Relaxed structures: amorphous Si oxynitride with 33% N

A learned potential made each cell by melting and quenching, and DFT then relaxed it at 0 K.

A cell of the glass, with its volume free (N20O42Si36), relaxed in r2SCAN+rVV10:
98
Lattice="11.197 0 0 0 11.197 0 0 0 11.197" pbc="T T T"
O 4.753 0.637 0.008
O 0.221 3.005 0.015
Si 10.16 3.979 0.028
Si 1.013 1.565 0.162
N 4.923 3.252 0.202
N 5.447 5.931 0.44
O 2.503 2.007 0.636
N 1.453 9.227 0.626
Si 1.182 7.565 0.669
O 7.188 1.331 0.783
Si 4.093 1.883 0.872
N 2.746 7.135 1.07
Si 7.983 2.636 1.251
Si 5.561 4.398 1.278
Si 3.271 8.9 1.307
O 9.903 4.871 1.4
O 0.187 0.861 1.5
Si 4.27 6.537 1.53
O 7.02 3.836 1.807
O 0.042 7.067 1.795
N 4.627 8 2.328
O 9.057 2.112 2.357
N 4.515 5.045 2.448
Si 10.21 6.037 2.424
N 4.53 1.879 2.458
O 3.021 10.113 2.491
Si 10.597 1.682 2.628
O 0.232 3.072 2.719
O 1.99 4.825 3.342
O 9.017 6.587 3.427
Si 3.57 4.865 3.785
Si 3.919 1.919 3.902
Si 0.747 4.007 3.878
O 10.786 5.229 3.905
Si 4.56 7.738 3.96
O 10.786 1.032 4.088
Si 2.938 10.224 4.108
N 3.689 6.339 4.61
N 3.676 3.394 4.729
O 6.027 7.542 4.682
O 3.83 9.004 4.696
N 3.454 0.578 4.801
O 1.463 10.03 4.823
Si 9.632 6.099 4.891
N 0.932 3.184 5.361
Si 11.044 1.768 5.515
O 10.509 7.289 5.532
O 9.582 2.372 5.873
Si 2.548 3.444 6.064
N 8.951 5.143 6.109
Si 3.281 6.469 6.243
Si 5.899 7.933 6.236
O 5.881 9.547 6.262
Si 1.144 10.376 6.399
O 0.306 0.584 6.5
O 1.906 7.298 6.479
Si 3.487 0.766 6.564
Si 8.715 3.457 6.662
Si 0.343 7.542 6.788
O 7.234 2.8 6.905
N 2.957 4.893 6.919
O 4.567 7.251 6.902
O 2.722 2.137 6.97
O 7.224 7.534 7.05
N 5.087 0.865 7.086
O 0.314 9.152 7.092
O 2.606 10.691 7.085
Si 5.829 10.563 7.469
O 7.287 0.115 7.758
Si 6.531 1.595 7.765
Si 9.481 5.478 7.818
N 10.985 6.346 7.914
O 9.398 3.853 8.092
Si 3.162 4.775 8.635
Si 7.576 7.569 8.629
O 5.097 9.878 8.734
O 8.415 6.212 8.777
O 4.001 3.415 8.907
O 8.501 8.845 8.992
O 1.689 4.817 9.304
O 3.966 6.043 9.27
N 6.324 1.93 9.425
O 6.186 4.73 9.441
Si 0.455 5.849 9.429
N 6.21 7.629 9.65
Si 5.385 3.327 9.781
Si 5.454 6.115 9.976
O 10.396 5.062 10.07
Si 5.554 9.193 10.145
N 0.908 0.392 10.225
Si 8.538 9.808 10.298
O 0.729 7.088 10.381
N 6.905 10.291 10.578
Si 6.315 0.741 10.763
O 8.771 3.175 11.124
N 9.918 9.929 11.082
Si 0.361 10.304 11.078
O 4.33 9.14 11.189

A cell of the glass, with its volume free (N22O43Si38), relaxed in r2SCAN+rVV10:
103
Lattice="11.1739 0 0 0 11.1739 0 0 0 11.1739" pbc="T T T"
Si 3.523 2.261 0.193
N 3.271 4.014 0.168
O 3.748 10.624 0.215
O 2.462 6.622 0.38
Si 1.558 7.99 0.405
Si 2.145 10.923 0.429
O 5.11 5.731 0.579
O 10.917 2.471 0.857
N 5.07 2.585 0.955
Si 0.061 4.059 1.043
Si 5.752 7.156 0.993
N 2.269 1.371 1.082
Si 4.735 4.275 1.138
O 1.943 9.391 1.119
Si 9.103 9.457 1.132
Si 10.038 6.747 1.161
O 0.234 7.597 1.196
O 4.619 8.31 1.184
Si 6.989 0.267 1.387
O 10.507 10.185 1.543
Si 4.308 9.852 1.566
N 8.948 7.863 1.843
N 10.362 5.252 1.901
O 7.938 10.213 1.902
Si 0.951 2.046 1.969
N 5.578 10.796 2.144
N 1.085 3.696 2.503
N 7.279 1.601 2.609
Si 5.783 2.525 2.559
N 6.402 6.897 2.629
N 5.488 4.255 2.783
O 0.511 0.879 2.987
N 3.453 10.213 3.097
Si 10.828 10.663 3.072
Si 7.892 7.572 3.18
Si 0.268 4.99 3.278
Si 4.763 0.13 3.526
O 4.668 1.758 3.472
N 1.224 6.412 3.638
Si 5.569 5.744 3.703
O 3.976 6.202 3.795
N 0.704 9.497 3.792
N 9.423 10.881 3.911
Si 8.299 1.066 3.955
O 8.633 6.382 4.007
Si 0.635 7.905 4.345
O 7.709 8.76 4.264
Si 2.334 9.783 4.263
O 9.15 2.333 4.523
O 10.578 4.879 4.649
Si 2.648 6.507 4.594
O 2.367 8.154 4.862
Si 8.429 10.012 5.046
O 7.448 0.183 5.099
O 4.923 11.131 5.13
Si 9.691 6.124 5.187
O 5.974 5.858 5.328
N 10.694 7.522 5.539
O 2.923 1.911 5.614
O 2.506 10.58 5.649
O 0.395 2.79 5.764
Si 10.021 2.208 5.942
Si 3.686 0.512 5.99
O 2.459 6.011 6.125
N 10.22 0.741 6.538
O 8.889 5.79 6.515
Si 1.705 2.404 6.598
N 9.027 9.432 6.564
O 9.174 3.201 6.923
Si 5.869 5.738 7.003
Si 10.314 8.4 7.056
O 2.201 3.737 7.359
Si 8.501 4.508 7.448
O 4.446 5.11 7.443
O 4.189 0.649 7.514
O 6.892 4.572 7.461
Si 2.857 5.156 7.466
Si 9.701 10.785 7.527
O 1.673 1.368 7.861
O 5.982 7.091 7.957
N 11.045 9.676 8.005
N 10.743 6.975 8.155
Si 2.985 0.717 8.591
O 2.567 10.314 8.726
O 8.308 7.429 8.814
O 8.741 11.161 8.767
O 9.077 4.874 8.921
Si 1.036 6.992 8.926
N 2.23 5.814 8.972
O 6.736 9.483 9.136
Si 9.459 6.413 9.209
Si 6.8 7.885 9.18
Si 1.061 9.873 9.194
O 3.432 1.606 9.869
N 1.294 8.301 9.91
Si 7.788 10.54 9.931
O 0.963 10.925 10.465
Si 2.291 5.228 10.697
O 8.882 9.482 10.715
O 9.779 6.475 10.768
O 6.551 7.463 10.769
N 7.069 0.434 10.944
O 0.744 4.698 10.876
